Relaxed structures from a DFT study of Mn substituting for Cu at the Σ5 (310)[001] symmetric tilt grain boundary in θ-CuAl2

They can include metastable forms and reference structures, such as a clean host or a free molecule. Learned potentials proposed many of the starting structures, and made any amorphous part.

A slab (Al112Cu55Mn, net moment 4.2 μB), relaxed in r2SCAN with the first 28 atoms held:
168
Lattice="9.5995 0 0 -2.3999 9.4891 0 0 0 38.23" pbc="T T F"
Cu -1.171 4.779 16.171
Cu 1.175 4.779 16.171
Cu 3.628 4.779 16.171
Cu 5.974 4.779 16.171
Al 2.402 2.585 16.505
Al 7.201 2.585 16.505
Al 0.002 8.845 16.641
Al 4.801 8.845 16.641
Al 0.002 6.408 18.136
Al 4.801 6.408 18.136
Cu 1.198 1.093 18.152
Cu 3.605 1.093 18.152
Cu 5.998 1.093 18.152
Cu 8.405 1.093 18.152
Al 0.002 3.423 18.158
Al 4.801 3.423 18.158
Al 2.402 5.254 18.166
Al 7.201 5.254 18.166
Al 2.402 8.339 18.163
Al 7.201 8.339 18.163
Al 0.002 8.835 19.67
Al 4.801 8.835 19.67
Al 2.402 2.576 19.808
Al 7.201 2.576 19.808
Cu -1.171 4.767 20.154
Cu 1.176 4.767 20.154
Cu 3.628 4.767 20.154
Cu 5.975 4.767 20.154
Mn 3.584 4.78 6.361
Al 2.443 0.112 6.515
Al 7.226 0.268 6.525
Al 0.074 6.896 6.576
Al 4.992 7.028 6.571
Cu 1.165 4.725 6.814
Cu -1.191 4.752 6.809
Cu 6.007 4.75 6.787
Al 4.848 2.572 7.136
Al 2.462 8.754 7.137
Al 7.214 8.791 7.136
Al 0.001 2.601 7.176
Al 2.451 3.216 8.296
Al 2.411 6.322 8.278
Al 7.218 6.356 8.29
Al 7.205 3.224 8.37
Cu 1.229 0.978 8.623
Cu 3.615 0.969 8.624
Cu 6.019 0.989 8.657
Cu 8.416 0.993 8.658
Al 4.768 5.084 8.936
Al 0.009 5.061 9.037
Al 0.015 8.235 8.967
Al 4.816 8.271 8.984
Al 4.805 2.634 10.148
Al 0.014 2.607 10.174
Al 2.407 8.927 10.28
Al 7.217 8.929 10.281
Cu -1.197 6.7 10.548
Cu 3.604 6.696 10.537
Cu 6.003 6.688 10.531
Cu 1.212 6.696 10.55
Al 2.41 4.445 10.738
Al 7.206 4.458 10.765
Al 2.417 1.23 10.874
Al 7.21 1.228 10.896
Al 0.006 5.131 12.15
Al 4.8 5.136 12.141
Al 0.004 8.326 12.114
Al 4.806 8.317 12.114
Cu 1.207 2.887 12.399
Cu 3.604 2.894 12.394
Cu 6.003 2.892 12.397
Cu 8.402 2.891 12.409
Al 0.004 0.64 12.69
Al 4.801 0.642 12.69
Al 2.408 6.976 12.776
Al 7.205 6.974 12.774
Al 2.399 4.541 13.941
Al 7.199 4.544 13.943
Al 2.404 1.354 14.06
Al 7.201 1.352 14.062
Cu -1.195 8.604 14.369
Cu 1.2 8.603 14.367
Cu 3.605 8.602 14.367
Cu 5.999 8.601 14.367
Al 0.001 6.343 14.545
Al 4.802 6.34 14.541
Al 0.004 3.155 14.628
Al 4.801 3.158 14.624
Al -0.001 0.771 15.909
Al 4.799 0.773 15.907
Al 2.401 6.985 15.892
Al 7.2 6.984 15.893
Al 0.002 0.748 20.407
Al 4.801 0.748 20.407
Al 2.401 6.972 20.433
Al 7.201 6.971 20.433
Al 0.005 3.138 21.676
Al 4.804 3.138 21.676
Al 0.002 6.32 21.791
Al 4.801 6.32 21.792
Cu -1.194 8.58 21.954
Cu 1.199 8.58 21.957
Cu 3.606 8.58 21.955
Cu 5.999 8.58 21.957
Al 2.403 1.327 22.244
Al 7.202 1.327 22.243
Al 2.401 4.53 22.381
Al 7.201 4.53 22.381
Al 0.005 0.617 23.63
Al 4.805 0.617 23.63
Al 2.409 6.955 23.566
Al 7.208 6.954 23.565
Cu 1.206 2.859 23.894
Cu 3.603 2.862 23.893
Cu 6.006 2.859 23.894
Cu 8.403 2.862 23.892
Al 0.005 5.107 24.183
Al 4.805 5.107 24.184
Al 0.003 8.297 24.217
Al 4.803 8.297 24.217
Al 2.409 1.218 25.433
Al 7.209 1.218 25.433
Al 2.407 4.424 25.535
Al 7.207 4.424 25.536
Cu -1.19 6.674 25.813
Cu 1.208 6.674 25.809
Cu 3.61 6.674 25.813
Cu 6.008 6.674 25.809
Al 2.41 8.913 26.049
Al 7.209 8.914 26.049
Al 0.007 2.602 26.123
Al 4.807 2.602 26.123
Al 0.011 5.012 27.339
Al 4.811 5.012 27.339
Al 0.013 8.228 27.451
Al 4.813 8.228 27.451
Cu 1.215 0.977 27.671
Cu 3.607 0.976 27.669
Cu 6.015 0.976 27.672
Cu 8.407 0.977 27.67
Al 2.408 3.21 27.944
Al 7.207 3.21 27.944
Al 2.407 6.375 28.048
Al 7.207 6.375 28.048
Al 0.008 2.525 29.246
Al 4.807 2.525 29.246
Al 2.414 8.835 29.19
Al 7.214 8.835 29.191
Cu -1.187 4.747 29.589
Cu 1.204 4.747 29.588
Cu 3.613 4.747 29.589
Cu 6.004 4.747 29.588
Al 2.411 0.629 29.931
Al 7.211 0.629 29.931
Al 0.007 6.981 29.865
Al 4.807 6.981 29.865
Al 2.407 6.386 31.03
Al 7.207 6.386 31.031
Al 2.412 3.05 31.089
Al 7.213 3.05 31.089
Cu -1.201 8.519 31.42
Cu 1.219 8.518 31.419
Cu 3.598 8.519 31.42
Cu 6.019 8.518 31.419
Al 0.008 1.197 31.631
Al 4.807 1.197 31.63
Al 0.014 3.913 31.704
Al 4.814 3.913 31.704

A slab (Al112Cu55Mn, net moment 4.4 μB), relaxed in r2SCAN with the first 28 atoms held:
168
Lattice="9.5995 0 0 -2.3999 9.4891 0 0 0 38.23" pbc="T T F"
Cu -1.171 4.779 16.171
Cu 1.175 4.779 16.171
Cu 3.628 4.779 16.171
Cu 5.974 4.779 16.171
Al 2.402 2.585 16.505
Al 7.201 2.585 16.505
Al 0.002 8.845 16.641
Al 4.801 8.845 16.641
Al 0.002 6.408 18.136
Al 4.801 6.408 18.136
Cu 1.198 1.093 18.152
Cu 3.605 1.093 18.152
Cu 5.998 1.093 18.152
Cu 8.405 1.093 18.152
Al 0.002 3.423 18.158
Al 4.801 3.423 18.158
Al 2.402 5.254 18.166
Al 7.201 5.254 18.166
Al 2.402 8.339 18.163
Al 7.201 8.339 18.163
Al 0.002 8.835 19.67
Al 4.801 8.835 19.67
Al 2.402 2.576 19.808
Al 7.201 2.576 19.808
Cu -1.171 4.767 20.154
Cu 1.176 4.767 20.154
Cu 3.628 4.767 20.154
Cu 5.975 4.767 20.154
Mn 2.509 2.61 5.928
Al 2.365 0.055 6.388
Al 0.218 6.875 6.543
Al 7.197 0.128 6.557
Al 4.967 6.928 6.631
Cu -1.085 4.744 6.825
Cu 1.288 4.674 6.799
Cu 6.091 4.74 6.804
Cu 3.702 4.77 6.764
Al 0.144 2.487 7.245
Al 4.865 2.604 7.183
Al 2.376 8.741 7.183
Al 7.216 8.802 7.27
Al 7.284 3.179 8.323
Al 2.461 6.32 8.31
Al 7.273 6.331 8.306
Al 2.47 3.264 8.542
Cu 3.496 0.986 8.565
Cu 5.993 0.968 8.633
Cu 8.439 0.977 8.643
Al 0.072 5.045 9.034
Al 4.837 5.035 9.03
Al -0.03 8.294 8.961
Al 4.817 8.266 9.011
Al 0.017 2.545 10.166
Al 4.77 2.563 10.17
Al 7.223 8.945 10.245
Al 2.375 8.946 10.255
Cu -1.177 6.697 10.543
Cu 6.027 6.673 10.546
Cu 1.219 6.71 10.552
Cu 3.622 6.709 10.561
Al 7.228 4.422 10.724
Al 2.386 1.234 10.82
Al 7.202 1.232 10.867
Al 2.424 4.497 10.86
Al 0.005 5.119 12.143
Al 0.013 8.334 12.103
Al 4.821 8.333 12.107
Al 4.827 5.123 12.153
Cu 1.203 2.872 12.405
Cu 3.601 2.875 12.425
Cu 5.999 2.883 12.397
Cu 8.396 2.885 12.403
Al -0.006 0.636 12.676
Al 4.792 0.633 12.671
Al 2.416 6.97 12.784
Al 7.214 6.982 12.771
Al 2.399 4.535 13.949
Al 7.2 4.54 13.938
Al 2.396 1.343 14.061
Al 7.195 1.352 14.061
Cu -1.195 8.604 14.356
Cu 1.2 8.599 14.369
Cu 3.603 8.606 14.362
Cu 5.996 8.601 14.371
Al 0.003 6.339 14.539
Al 4.8 6.344 14.546
Al -0.004 3.156 14.627
Al 4.803 3.153 14.633
Al -0.002 0.769 15.907
Al 4.798 0.767 15.913
Al 2.402 6.984 15.892
Al 7.202 6.987 15.89
Al 0.001 0.746 20.407
Al 4.802 0.747 20.407
Al 2.402 6.971 20.434
Al 7.201 6.971 20.433
Al 0.005 3.137 21.675
Al 4.805 3.138 21.676
Al 0.002 6.319 21.791
Al 4.801 6.319 21.792
Cu -1.194 8.579 21.954
Cu 1.199 8.579 21.956
Cu 3.606 8.579 21.955
Cu 5.999 8.579 21.957
Al 2.403 1.326 22.243
Al 7.202 1.326 22.242
Al 2.4 4.529 22.38
Al 7.201 4.529 22.381
Al 0.005 0.615 23.63
Al 4.805 0.616 23.629
Al 2.408 6.954 23.565
Al 7.208 6.954 23.565
Cu 1.206 2.858 23.893
Cu 3.603 2.861 23.892
Cu 6.006 2.859 23.893
Cu 8.403 2.861 23.89
Al 0.005 5.106 24.183
Al 4.805 5.106 24.184
Al 0.003 8.297 24.217
Al 4.803 8.297 24.217
Al 2.409 1.218 25.432
Al 7.208 1.218 25.433
Al 2.406 4.423 25.535
Al 7.206 4.423 25.535
Cu -1.19 6.674 25.813
Cu 1.208 6.673 25.808
Cu 3.609 6.673 25.813
Cu 6.007 6.673 25.809
Al 2.409 8.913 26.049
Al 0.007 2.601 26.122
Al 4.807 2.601 26.122
Al 7.208 8.912 26.05
Al 0.01 5.011 27.338
Al 4.81 5.011 27.338
Al 0.013 8.228 27.451
Al 4.812 8.228 27.45
Cu 1.215 0.976 27.672
Cu 3.606 0.976 27.669
Cu 6.014 0.976 27.671
Cu 8.406 0.977 27.669
Al 2.406 3.21 27.943
Al 7.206 3.21 27.942
Al 2.406 6.375 28.047
Al 7.206 6.375 28.046
Al 0.006 2.525 29.245
Al 4.806 2.526 29.244
Al 2.412 8.836 29.19
Al 7.212 8.835 29.19
Cu -1.188 4.746 29.588
Cu 1.203 4.747 29.587
Cu 3.612 4.746 29.588
Cu 6.002 4.747 29.587
Al 2.41 0.629 29.931
Al 7.209 0.63 29.931
Al 0.006 6.98 29.864
Al 4.805 6.981 29.864
Al 2.406 6.385 31.03
Al 7.206 6.385 31.029
Al 2.412 3.049 31.088
Al 7.211 3.05 31.089
Cu -1.203 8.518 31.419
Cu 1.217 8.517 31.419
Cu 3.596 8.519 31.419
Cu 6.017 8.518 31.418
Al 0.005 1.197 31.63
Al 4.803 1.197 31.628
Al 0.012 3.913 31.703
Al 4.812 3.914 31.704
